Relaxed structures: Fm-3m InTe(111) on P63/mcm Y5Si3(0001)

4 cells of InTe(111) on 1 of Y5Si3(0001), with [1-10] along [11-20]; the film is strained by −3.7% and −3.7% in the plane and +4.3% along its normal. The learned potential PET-MAD placed the film on the substrate, for up to three pairs of terminations. DFT then relaxed up to 6 Å on each side of the interface, with the rest of the substrate held and the rest of the film rigid, and the same atoms of each slab alone.

The interface (16 In, 12 Si, 16 Te and 20 Y atoms), relaxed in r2SCAN+rVV10:
64
Lattice="8.4368 0 0 -4.2184 7.3065 0 0 0 40.32" pbc="T T F"
Y 1.134 1.966 6.87
Y -3.084 5.344 6.867
Y 1.949 7.305 6.869
Si 3.157 -0.001 6.952
Si 6.857 2.733 6.953
Si 2.64 4.569 6.956
Y 4.22 2.434 8.198
Y -0.001 4.87 8.197
Y 2.092 0 9.901
Si 5.141 0.001 9.882
Y -1.044 1.811 9.903
Si 1.652 2.855 9.878
Si -2.567 4.451 9.881
Y 3.173 5.497 9.901
Y 4.218 2.435 11.469
Y 0 4.871 11.469
Si 3.348 0.026 13.028
Y 6.374 0.05 12.995
Si 2.563 4.461 13.021
Y -3.156 5.531 13.005
Si -1.655 2.944 13.128
Y 1.027 1.812 13.158
Y 4.228 2.339 14.746
Y 0.002 4.948 14.799
Y 3.201 5.514 15.79
Si 5.848 4.388 15.903
Si 5.111 0.018 16.181
Si 1.735 2.97 16.371
Y -1.008 1.877 16.54
Y -2.088 7.279 16.579
Y 4.177 2.938 18.202
Te 3.905 6.531 18.488
Y 0.923 5.132 18.56
Te -1.429 3.179 19.347
Te 3.389 0.194 19.381
Te 2.684 3.685 20.717
In 6.694 0.641 21.031
In 1.297 1.104 21.618
In 5.354 5.042 21.66
In 0.466 5.556 22.07
Te 0.601 3.183 24.145
Te -1.503 6.924 24.131
Te 4.867 3.166 24.161
Te 2.731 6.774 24.162
In 0.608 0.734 25.811
In 4.827 0.734 25.811
In -1.501 4.388 25.811
In 2.718 4.388 25.811
Te 2.718 1.952 27.677
Te 6.936 1.952 27.677
Te 0.608 5.605 27.677
Te 4.827 5.605 27.677
In 0.61 3.168 29.57
In 4.828 3.168 29.57
In -1.499 6.821 29.57
In 2.719 6.821 29.57
Te 0.609 0.732 31.414
Te 4.827 0.732 31.414
Te -1.5 4.386 31.414
Te 2.718 4.386 31.414
In 2.725 1.952 33.458
In 6.943 1.952 33.458
In 0.615 5.606 33.458
In 4.834 5.606 33.458

The strained slab of Fm-3m InTe(111) alone (16 In and 16 Te atoms), relaxed in r2SCAN+rVV10:
32
Lattice="8.4368 0 0 -4.2184 7.3065 0 0 0 26.88" pbc="T T F"
Te 0.658 0.718 6.957
Te 4.877 0.718 6.957
Te -1.451 4.371 6.957
Te 2.768 4.371 6.957
In 2.777 1.93 8.439
In 6.995 1.93 8.439
In 0.667 5.583 8.439
In 4.886 5.583 8.439
Te 0.697 3.131 10.514
Te 4.915 3.131 10.514
Te -1.413 6.785 10.514
Te 2.806 6.785 10.514
In 0.702 0.693 12.271
In 4.92 0.693 12.271
In -1.407 4.346 12.271
In 2.811 4.346 12.271
Te 2.811 1.911 14.137
Te 7.029 1.911 14.137
Te 0.702 5.564 14.137
Te 4.92 5.564 14.137
In 0.703 3.126 16.03
In 4.922 3.126 16.03
In -1.406 6.779 16.03
In 2.813 6.779 16.03
Te 0.703 0.691 17.875
Te 4.921 0.691 17.875
Te -1.407 4.344 17.875
Te 2.812 4.344 17.875
In 2.818 1.911 19.918
In 7.037 1.911 19.918
In 0.709 5.564 19.918
In 4.927 5.564 19.918

The interface (16 In, 12 Si, 16 Te and 20 Y atoms), relaxed in r2SCAN+rVV10:
64
Lattice="8.4368 0 0 -4.2184 7.3065 0 0 0 38.4" pbc="T T F"
Si 3.157 -0.001 6.748
Y 1.134 1.966 6.666
Si 6.857 2.733 6.749
Y -3.084 5.344 6.663
Y 1.949 7.305 6.665
Si 2.64 4.569 6.753
Y 4.22 2.434 7.994
Y -0.001 4.87 7.993
Y 2.092 0 9.698
Si 5.141 0.001 9.678
Y -1.044 1.811 9.699
Si 1.652 2.855 9.675
Si -2.567 4.451 9.677
Y 3.173 5.497 9.697
Y 4.218 2.435 11.265
Y 0 4.871 11.265
Y 6.377 0.004 12.8
Y 1.05 1.809 12.777
Si 3.332 0.012 12.88
Si -1.672 2.898 12.893
Si 2.576 4.442 12.873
Y -3.185 5.524 12.86
Y 4.162 2.44 14.536
Y 0.052 4.928 14.47
Y -0.991 1.794 15.719
Si -2.469 4.401 15.883
Si 5.076 0.004 16.012
Y 2.063 0.068 15.996
Y 3.127 5.476 15.972
Si 1.619 2.966 16.081
Y -0.205 5.097 17.909
Y 5.047 2.314 17.952
In 5.185 5.414 18.508
In 7.877 0.776 18.583
In 2.506 3.883 18.791
In 2.739 0.661 19.103
Te 1 2.17 20.953
Te 5.251 2.221 20.985
Te -0.883 5.762 20.988
Te 3.201 5.951 20.974
In 3.173 3.422 22.738
In 1.077 7.098 22.706
In -1.11 3.365 22.804
In -3.118 7.036 22.753
Te 3.169 0.959 24.622
Te 7.387 0.959 24.622
Te 1.06 4.612 24.622
Te 5.278 4.612 24.622
In 1.06 2.177 26.488
In 5.278 2.177 26.488
In -1.05 5.83 26.488
In 3.169 5.83 26.488
Te -1.051 3.395 28.216
Te 3.167 3.395 28.216
Te -3.16 7.049 28.216
Te 1.058 7.049 28.216
In 3.174 0.949 30.328
In 7.393 0.949 30.328
In 1.065 4.603 30.328
In 5.283 4.603 30.328
Te 1.062 2.169 31.797
Te 5.28 2.169 31.797
Te -1.047 5.822 31.797
Te 3.171 5.822 31.797

The strained slab of Fm-3m InTe(111) alone (16 In and 16 Te atoms), relaxed in r2SCAN+rVV10:
32
Lattice="8.4368 0 0 -4.2184 7.3065 0 0 0 26.88" pbc="T T F"
In 3.259 1.033 7.036
In 7.477 1.033 7.036
In 1.15 4.686 7.036
In 5.368 4.686 7.036
Te 1.113 2.274 8.998
Te 5.331 2.274 8.998
Te -0.996 5.927 8.998
Te 3.222 5.927 8.998
In -0.983 3.483 10.872
In 3.235 3.483 10.872
In -3.093 7.136 10.872
In 1.126 7.136 10.872
Te 3.221 1.056 12.739
Te 7.439 1.056 12.739
Te 1.111 4.71 12.739
Te 5.33 4.71 12.739
In 1.112 2.274 14.605
In 5.33 2.274 14.605
In -0.998 5.927 14.605
In 3.221 5.927 14.605
Te -0.999 3.493 16.334
Te 3.219 3.493 16.334
Te -3.108 7.146 16.334
Te 1.11 7.146 16.334
In 3.226 1.046 18.446
In 7.444 1.046 18.446
In 1.117 4.7 18.446
In 5.335 4.7 18.446
Te 1.114 2.266 19.915
Te 5.332 2.266 19.915
Te -0.995 5.919 19.915
Te 3.223 5.919 19.915

The interface (16 In, 12 Si, 16 Te and 20 Y atoms), relaxed in r2SCAN+rVV10:
64
Lattice="8.4368 0 0 -4.2184 7.3065 0 0 0 40.32" pbc="T T F"
Y 4.219 2.435 7.092
Si 2.684 4.371 8.549
Si 3.308 0.134 8.555
Si 6.665 2.792 8.553
Y 1.001 1.861 8.696
Y -3.102 5.506 8.695
Y 2.105 7.242 8.693
Y 0.001 4.868 9.947
Y 4.218 2.435 10.194
Y 2.071 0.002 11.709
Y 7.4 1.791 11.71
Si 1.621 2.872 11.658
Si -2.537 4.468 11.655
Y 3.185 5.513 11.711
Si 0.923 7.272 11.656
Y 4.218 2.435 13.265
Y 0 4.871 13.265
Y 1.029 1.794 14.847
Y -3.175 5.528 14.848
Si 3.346 0.018 14.894
Si 6.753 2.88 14.879
Si 2.587 4.422 14.857
Y 2.165 7.295 14.858
Y 0.029 4.852 16.405
Y 4.2 2.437 16.558
Si -2.463 4.522 17.67
Si 0.934 7.168 17.744
Si 1.51 2.88 17.785
Y 2.131 0.046 18.003
Y 7.311 1.809 17.971
Y 3.213 5.413 18.001
Y 0 4.831 20.017
In 4.555 0.783 20.148
In 5.497 3.627 20.102
In 2.611 3.039 20.21
In 8.417 0.016 20.573
Te -2.135 6.052 22.216
Te 2.034 6.165 22.224
Te 0.029 2.437 22.283
Te 4.186 2.478 22.787
In 2.054 1.172 24.224
In 6.377 1.215 24.232
In 4.213 4.973 24.239
In -0.014 4.89 24.282
Te -0.018 0.034 26.144
Te 4.201 0.034 26.144
Te -2.127 3.687 26.144
Te 2.092 3.687 26.144
In -0.018 2.47 28.01
In 4.201 2.47 28.01
In -2.127 6.123 28.01
In 2.092 6.123 28.01
Te 2.09 1.251 29.739
Te 6.309 1.251 29.739
Te -0.019 4.904 29.739
Te 4.2 4.904 29.739
In -0.006 0.034 31.851
In 4.212 0.034 31.851
In -2.115 3.687 31.851
In 2.103 3.687 31.851
Te -0.009 2.467 33.32
Te 4.209 2.467 33.32
Te -2.118 6.121 33.32
Te 2.1 6.121 33.32
